Relaxed structures: P4/nmm SrHCl(001) on Pm-3m SrTiO3(100)

5 cells of SrHCl(001) on 5 of SrTiO3(100), with [1-20] along [012]; the film is strained by −4.5% and −4.5% in the plane and +5.3% along its normal. The learned potential PET-MAD placed the film on the substrate, for up to three pairs of terminations. DFT then relaxed up to 6 Å on each side of the interface, with the rest of the substrate held and the rest of the film rigid, and the same atoms of each slab alone.

The interface (30 Cl, 30 H, 75 O, 55 Sr and 25 Ti atoms), relaxed in r2SCAN+rVV10:
215
Lattice="3.902 7.804 0 -7.804 3.902 0 0 0 53.76" pbc="T T F"
O -1.954 1.948 6.757
O -5.856 5.85 6.757
O -1.954 5.85 6.757
O 1.948 5.85 6.757
O -1.954 9.752 6.757
Sr -7.8 3.904 6.965
Sr -3.898 3.904 6.965
Sr 0.004 3.904 6.965
Sr -3.898 7.806 6.965
Sr 0.004 7.806 6.965
O -0.001 1.949 8.703
Ti -1.95 1.952 8.657
O -5.854 3.9 8.702
O -1.952 3.9 8.702
O 1.95 3.9 8.702
Ti -5.852 5.854 8.657
O -3.903 5.851 8.703
Ti -1.95 5.854 8.657
O -0.001 5.851 8.703
Ti 1.952 5.854 8.657
O -1.952 7.802 8.702
O 1.95 7.802 8.702
O -3.903 9.753 8.703
Ti -1.95 9.756 8.657
O -0.001 9.753 8.703
O -1.952 1.949 10.668
Sr -7.802 3.903 10.711
Sr -3.9 3.903 10.711
Sr 0.002 3.903 10.711
O -5.854 5.851 10.668
O -1.952 5.851 10.668
O 1.95 5.851 10.668
Sr -3.9 7.805 10.711
Sr 0.002 7.805 10.711
O -1.952 9.753 10.668
O -3.902 1.951 12.603
Ti -1.951 1.951 12.603
O 0 1.951 12.603
O -5.853 3.902 12.603
O -1.951 3.902 12.603
O 1.951 3.902 12.603
Ti -5.853 5.853 12.603
O -3.902 5.853 12.603
Ti -1.951 5.853 12.603
O 0 5.853 12.603
Ti 1.951 5.853 12.603
O -1.951 7.804 12.603
O 1.951 7.804 12.603
O -3.902 9.755 12.603
Ti -1.951 9.755 12.603
Sr 0 0 14.555
O -1.951 1.951 14.555
Sr -3.902 3.902 14.555
Sr 0 3.902 14.555
O -5.853 5.853 14.555
O -1.951 5.853 14.555
O 1.951 5.853 14.555
Sr -3.902 7.804 14.555
Sr 0 7.804 14.555
O -1.951 9.755 14.555
O -3.902 1.951 16.505
Ti -1.951 1.951 16.505
O 0 1.951 16.505
O -5.853 3.902 16.505
O -1.951 3.902 16.505
O 1.951 3.902 16.505
Ti -5.853 5.853 16.505
O -3.902 5.853 16.505
Ti -1.951 5.853 16.505
O 0 5.853 16.505
Ti 1.951 5.853 16.505
O -1.951 7.804 16.505
O 1.951 7.804 16.505
O -3.902 9.755 16.505
Ti -1.951 9.755 16.505
Sr 0 0 18.456
O -1.951 1.951 18.456
Sr -3.902 3.902 18.456
Sr 0 3.902 18.456
O -5.853 5.853 18.456
O -1.951 5.853 18.456
O 1.951 5.853 18.456
Sr -3.902 7.804 18.456
Sr 0 7.804 18.456
O -1.951 9.755 18.456
O 0.024 1.933 20.362
Ti -1.982 1.984 20.378
O -5.829 3.895 20.417
O -1.934 3.895 20.377
O -3.885 5.842 20.42
O 0.019 5.836 20.407
Ti -5.896 5.882 20.399
Ti -1.986 5.877 20.381
Ti 1.924 5.871 20.395
O -5.832 7.793 20.39
O -1.927 7.789 20.376
O 1.964 7.787 20.424
O -3.897 9.747 20.365
O 0.02 9.743 20.426
Ti -1.995 9.775 20.375
O -1.826 1.969 22.319
O -2.023 9.71 22.305
Sr -0.02 0.022 22.449
Sr -3.942 3.959 22.432
O -1.915 5.831 22.356
O 1.975 5.779 22.393
O -5.873 5.896 22.394
Sr -0.019 7.797 22.409
Sr -0.004 3.937 22.475
Sr -3.962 7.813 22.487
Ti -2.024 2.019 24.135
O 0.036 9.729 24.063
Ti -1.999 9.789 24.128
O -5.807 3.837 24.209
Ti -2.01 5.912 24.195
O -1.882 7.77 24.231
O 1.969 7.79 24.216
O 0.019 1.902 24.345
O -1.93 3.863 24.257
O -3.842 5.812 24.297
O 0.059 5.83 24.339
Ti -5.945 5.898 24.279
Ti 1.902 5.936 24.262
O -3.844 9.717 24.306
O -5.817 7.739 24.439
Cl -6.082 5.082 27.046
Cl -3.762 1.896 27.125
Cl 2.426 6.522 27.054
Cl -0.669 4.236 27.181
Cl -2.974 7.347 27.17
Sr -5.727 7.749 28.239
Sr -1.034 1.51 28.254
Sr -3.379 4.629 28.261
Sr -0.266 6.961 28.259
Sr -2.61 10.085 28.261
H 0.525 2.659 29.714
H -2.217 3.053 29.724
H -4.961 3.462 29.703
H -7.675 3.845 29.686
H 0.921 5.41 29.724
H -1.825 5.798 29.736
H -4.567 6.184 29.721
H 1.312 8.131 29.707
H -1.432 8.54 29.718
H -4.169 8.932 29.71
Sr -3.774 1.894 31.173
Sr -0.651 4.235 31.164
Sr -6.115 5.018 31.185
Sr 2.467 6.576 31.184
Sr -2.997 7.358 31.166
Cl -1.044 1.504 32.284
Cl -3.385 4.626 32.284
Cl -0.263 6.967 32.284
Cl -5.726 7.748 32.284
Cl -2.605 10.089 32.284
Cl -3.774 1.895 34.408
Cl -0.652 4.236 34.408
Cl -6.115 5.016 34.408
Cl 2.469 6.577 34.408
Cl -2.994 7.357 34.408
Sr -1.044 1.504 35.531
Sr -3.385 4.625 35.531
Sr -0.264 6.967 35.531
Sr -5.726 7.747 35.531
Sr -2.605 10.088 35.531
H 0.516 2.674 37.003
H -2.216 3.065 37.005
H -4.946 3.454 37.003
H -7.678 3.845 37.005
H 0.906 5.406 37.005
H -1.825 5.795 37.003
H -4.557 6.187 37.005
H 1.297 8.137 37.003
H -1.435 8.528 37.005
H -4.166 8.917 37.003
Sr -3.776 1.895 38.476
Sr -0.654 4.236 38.476
Sr -6.117 5.016 38.476
Sr 2.467 6.577 38.476
Sr -2.995 7.358 38.476
Cl -1.044 1.504 39.597
Cl -3.385 4.626 39.597
Cl -0.263 6.967 39.597
Cl -5.726 7.748 39.597
Cl -2.605 10.089 39.597
Cl -3.774 1.895 41.721
Cl -0.652 4.236 41.721
Cl -6.115 5.016 41.721
Cl 2.469 6.577 41.721
Cl -2.994 7.357 41.721
Sr -1.047 1.505 42.858
Sr -3.388 4.627 42.858
Sr -0.267 6.968 42.858
Sr -5.73 7.748 42.858
Sr -2.608 10.089 42.858
H 0.513 2.675 44.322
H -2.216 3.065 44.322
H -4.95 3.455 44.322
H -7.678 3.845 44.322
H 0.906 5.406 44.322
H -1.828 5.796 44.322
H -4.557 6.186 44.322
H 1.293 8.138 44.322
H -1.435 8.528 44.322
H -4.17 8.918 44.322
Sr -3.775 1.896 45.784
Sr -0.654 4.237 45.784
Sr -6.116 5.018 45.784
Sr 2.468 6.579 45.784
Sr -2.995 7.359 45.784
Cl -1.043 1.507 47
Cl -3.384 4.629 47
Cl -0.263 6.97 47
Cl -5.726 7.75 47
Cl -2.604 10.091 47

The strained slab of P4/nmm SrHCl(001) alone (30 Cl, 30 H and 30 Sr atoms), relaxed in r2SCAN+rVV10:
90
Lattice="3.902 7.804 0 -7.804 3.902 0 0 0 33.6" pbc="T T F"
Cl -3.778 1.899 6.802
Cl -0.656 4.24 6.802
Cl -6.119 5.021 6.802
Cl 2.465 6.581 6.802
Cl -2.997 7.362 6.802
Sr -1.047 1.509 8.017
Sr -3.389 4.63 8.017
Sr -0.267 6.971 8.017
Sr -5.73 7.752 8.017
Sr -2.608 10.093 8.017
H 0.512 2.675 9.479
H -2.221 3.067 9.48
H -4.951 3.456 9.479
H -7.683 3.847 9.48
H 0.901 5.408 9.48
H -1.83 5.797 9.479
H -4.562 6.188 9.48
H 1.292 8.138 9.479
H -1.44 8.529 9.48
H -4.171 8.918 9.479
Sr -3.779 1.896 10.945
Sr -0.657 4.237 10.945
Sr -6.12 5.017 10.945
Sr 2.464 6.578 10.945
Sr -2.998 7.359 10.945
Cl -1.047 1.505 12.082
Cl -3.388 4.626 12.082
Cl -0.267 6.967 12.082
Cl -5.729 7.748 12.082
Cl -2.608 10.089 12.082
Cl -3.777 1.895 14.206
Cl -0.656 4.236 14.206
Cl -6.119 5.016 14.206
Cl 2.466 6.577 14.206
Cl -2.997 7.357 14.206
Sr -1.047 1.504 15.329
Sr -3.389 4.626 15.329
Sr -0.267 6.967 15.329
Sr -5.73 7.747 15.329
Sr -2.608 10.088 15.329
H 0.513 2.674 16.802
H -2.219 3.065 16.803
H -4.95 3.454 16.802
H -7.682 3.846 16.803
H 0.902 5.406 16.803
H -1.828 5.796 16.802
H -4.56 6.187 16.803
H 1.293 8.137 16.802
H -1.439 8.528 16.803
H -4.169 8.917 16.802
Sr -3.779 1.895 18.274
Sr -0.658 4.236 18.274
Sr -6.12 5.017 18.274
Sr 2.464 6.577 18.274
Sr -2.999 7.358 18.274
Cl -1.047 1.505 19.395
Cl -3.388 4.626 19.395
Cl -0.267 6.967 19.395
Cl -5.729 7.748 19.395
Cl -2.608 10.089 19.395
Cl -3.777 1.895 21.519
Cl -0.656 4.236 21.519
Cl -6.119 5.016 21.519
Cl 2.466 6.577 21.519
Cl -2.997 7.357 21.519
Sr -1.051 1.505 22.656
Sr -3.392 4.627 22.656
Sr -0.27 6.968 22.656
Sr -5.733 7.748 22.656
Sr -2.611 10.089 22.656
H 0.509 2.675 24.12
H -2.219 3.065 24.121
H -4.953 3.455 24.12
H -7.682 3.845 24.121
H 0.903 5.406 24.121
H -1.832 5.797 24.12
H -4.56 6.186 24.121
H 1.29 8.138 24.12
H -1.439 8.528 24.121
H -4.173 8.918 24.12
Sr -3.779 1.896 25.582
Sr -0.657 4.237 25.582
Sr -6.12 5.018 25.582
Sr 2.465 6.579 25.582
Sr -2.998 7.359 25.582
Cl -1.047 1.507 26.798
Cl -3.388 4.629 26.798
Cl -0.266 6.97 26.798
Cl -5.729 7.75 26.798
Cl -2.607 10.092 26.798

The interface (30 Cl, 30 H, 75 O, 55 Sr and 25 Ti atoms), relaxed in r2SCAN+rVV10:
215
Lattice="3.902 7.804 0 -7.804 3.902 0 0 0 53.76" pbc="T T F"
O -3.856 1.979 6.579
O 0.046 1.979 6.579
O -5.815 3.936 6.573
O -1.913 3.936 6.573
O -3.856 5.881 6.579
O 0.046 5.881 6.579
O -5.815 7.838 6.573
O -1.913 7.838 6.573
O 1.989 7.838 6.573
O -3.856 9.783 6.579
Ti -2.012 1.905 6.667
Ti -5.914 5.807 6.667
Ti -2.012 5.807 6.667
Ti 1.89 5.807 6.667
Ti -2.012 9.709 6.667
Sr -3.937 3.886 8.407
Sr -0.035 3.886 8.407
Sr -3.937 7.788 8.407
Sr -0.035 7.788 8.407
Sr 3.867 7.788 8.407
O -1.932 1.957 8.507
O -5.834 5.859 8.507
O -1.932 5.859 8.507
O 1.97 5.859 8.507
O -1.932 9.761 8.507
Ti -1.994 1.948 10.475
O -3.88 1.952 10.458
O 0.022 1.952 10.458
O -5.825 3.902 10.458
O -1.923 3.902 10.458
Ti -5.896 5.85 10.475
Ti -1.994 5.85 10.475
Ti 1.908 5.85 10.475
O -3.88 5.854 10.458
O 0.022 5.854 10.458
O -5.825 7.804 10.458
O -1.923 7.804 10.458
O 1.979 7.804 10.458
O -3.88 9.755 10.458
Ti -1.994 9.752 10.475
Sr 0 0 12.397
O -1.951 1.951 12.397
Sr -3.902 3.902 12.397
Sr 0 3.902 12.397
O -5.853 5.853 12.397
O -1.951 5.853 12.397
O 1.951 5.853 12.397
Sr -3.902 7.804 12.397
Sr 0 7.804 12.397
O -1.951 9.755 12.397
O -3.902 1.951 14.348
Ti -1.951 1.951 14.348
O 0 1.951 14.348
O -5.853 3.902 14.348
O -1.951 3.902 14.348
O 1.951 3.902 14.348
Ti -5.853 5.853 14.348
O -3.902 5.853 14.348
Ti -1.951 5.853 14.348
O 0 5.853 14.348
Ti 1.951 5.853 14.348
O -1.951 7.804 14.348
O 1.951 7.804 14.348
O -3.902 9.755 14.348
Ti -1.951 9.755 14.348
Sr 0 0 16.299
O -1.951 1.951 16.299
Sr -3.902 3.902 16.299
Sr 0 3.902 16.299
O -5.853 5.853 16.299
O -1.951 5.853 16.299
O 1.951 5.853 16.299
Sr -3.902 7.804 16.299
Sr 0 7.804 16.299
O -1.951 9.755 16.299
O -3.902 1.951 18.25
Ti -1.951 1.951 18.25
O 0 1.951 18.25
O -5.853 3.902 18.25
O -1.951 3.902 18.25
O 1.951 3.902 18.25
Ti -5.853 5.853 18.25
O -3.902 5.853 18.25
Ti -1.951 5.853 18.25
O 0 5.853 18.25
Ti 1.951 5.853 18.25
O -1.951 7.804 18.25
O 1.951 7.804 18.25
O -3.902 9.755 18.25
Ti -1.951 9.755 18.25
Sr 0.001 0 20.146
O -1.959 1.959 20.19
Sr -3.904 3.899 20.15
Sr 0.003 3.899 20.151
O 1.941 5.843 20.19
O -5.846 5.863 20.187
O -1.949 5.853 20.212
Sr -3.905 7.806 20.15
Sr 0.002 7.807 20.151
O -1.942 9.745 20.187
O -0.008 1.957 22.128
O -5.847 3.908 22.117
O 1.945 7.796 22.13
O -3.895 9.748 22.123
Ti -1.95 1.94 22.197
O -3.901 1.95 22.154
O -1.955 3.902 22.183
O 1.95 3.901 22.157
O 0.001 5.848 22.186
Ti -5.862 5.851 22.195
O -3.902 5.858 22.178
Ti -1.952 5.854 22.205
Ti 1.963 5.852 22.196
O -1.945 7.805 22.181
Ti -1.951 9.766 22.194
Sr 0.001 0.001 23.895
Sr -3.889 3.899 23.897
Sr 0 3.916 23.893
Sr -3.902 7.791 23.898
Sr -0.012 7.803 23.895
O -1.949 1.895 24.098
O -5.908 5.838 24.093
O -1.956 5.859 24.145
O 2.015 5.851 24.098
O -1.955 9.819 24.092
Cl -0.077 0.084 27.035
Cl -2.461 3.227 27.035
Cl 0.674 5.515 27.039
Cl -4.739 6.368 27.047
Cl -1.609 8.639 27.053
Sr 0.309 2.816 28.225
Sr -5.154 3.595 28.219
Sr -2.032 5.935 28.165
Sr 1.09 8.278 28.221
Sr -4.374 9.06 28.216
H -1.25 1.641 29.669
H -3.981 2.036 29.674
H 1.869 3.987 29.674
H -0.868 4.372 29.671
H -3.596 4.769 29.67
H -6.329 5.155 29.669
H 2.265 6.719 29.669
H -0.467 7.101 29.671
H -3.199 7.5 29.671
H -2.815 10.234 29.669
Sr -0.081 0.083 31.147
Sr -2.424 3.21 31.133
Sr 0.695 5.546 31.132
Sr -4.758 6.328 31.129
Sr -1.641 8.663 31.127
Cl 0.309 2.815 32.245
Cl -5.154 3.596 32.245
Cl -2.032 5.937 32.245
Cl 1.089 8.278 32.245
Cl -4.373 9.058 32.245
Cl -0.08 0.084 34.369
Cl -2.421 3.205 34.369
Cl 0.7 5.546 34.369
Cl -4.762 6.327 34.369
Cl -1.641 8.668 34.369
Sr 0.309 2.815 35.492
Sr -5.154 3.595 35.492
Sr -2.032 5.936 35.492
Sr 1.089 8.277 35.492
Sr -4.374 9.058 35.492
H -1.252 1.643 36.964
H -3.984 2.035 36.966
H 1.869 3.985 36.964
H -0.863 4.376 36.966
H -3.594 4.765 36.964
H -6.326 5.156 36.966
H 2.259 6.717 36.966
H -0.472 7.106 36.964
H -3.204 7.497 36.966
H -2.813 10.228 36.964
Sr -0.082 0.084 38.437
Sr -2.423 3.206 38.437
Sr 0.699 5.547 38.437
Sr -4.764 6.327 38.437
Sr -1.643 8.668 38.437
Cl 0.309 2.815 39.557
Cl -5.154 3.596 39.557
Cl -2.032 5.937 39.557
Cl 1.089 8.278 39.557
Cl -4.373 9.058 39.557
Cl -0.08 0.084 41.682
Cl -2.421 3.205 41.682
Cl 0.7 5.546 41.682
Cl -4.762 6.327 41.682
Cl -1.641 8.668 41.682
Sr 0.306 2.816 42.819
Sr -5.157 3.596 42.819
Sr -2.036 5.937 42.819
Sr 1.086 8.278 42.819
Sr -4.377 9.059 42.819
H -1.256 1.645 44.282
H -3.984 2.034 44.283
H 1.866 3.986 44.282
H -0.863 4.376 44.283
H -3.597 4.766 44.282
H -6.325 5.156 44.283
H 2.259 6.717 44.283
H -0.475 7.107 44.282
H -3.204 7.497 44.283
H -2.817 10.229 44.282
Sr -0.081 0.085 45.745
Sr -2.422 3.207 45.745
Sr 0.699 5.548 45.745
Sr -4.763 6.329 45.745
Sr -1.642 8.67 45.745
Cl 0.31 2.818 46.961
Cl -5.153 3.598 46.961
Cl -2.032 5.939 46.961
Cl 1.09 8.281 46.961
Cl -4.373 9.061 46.961
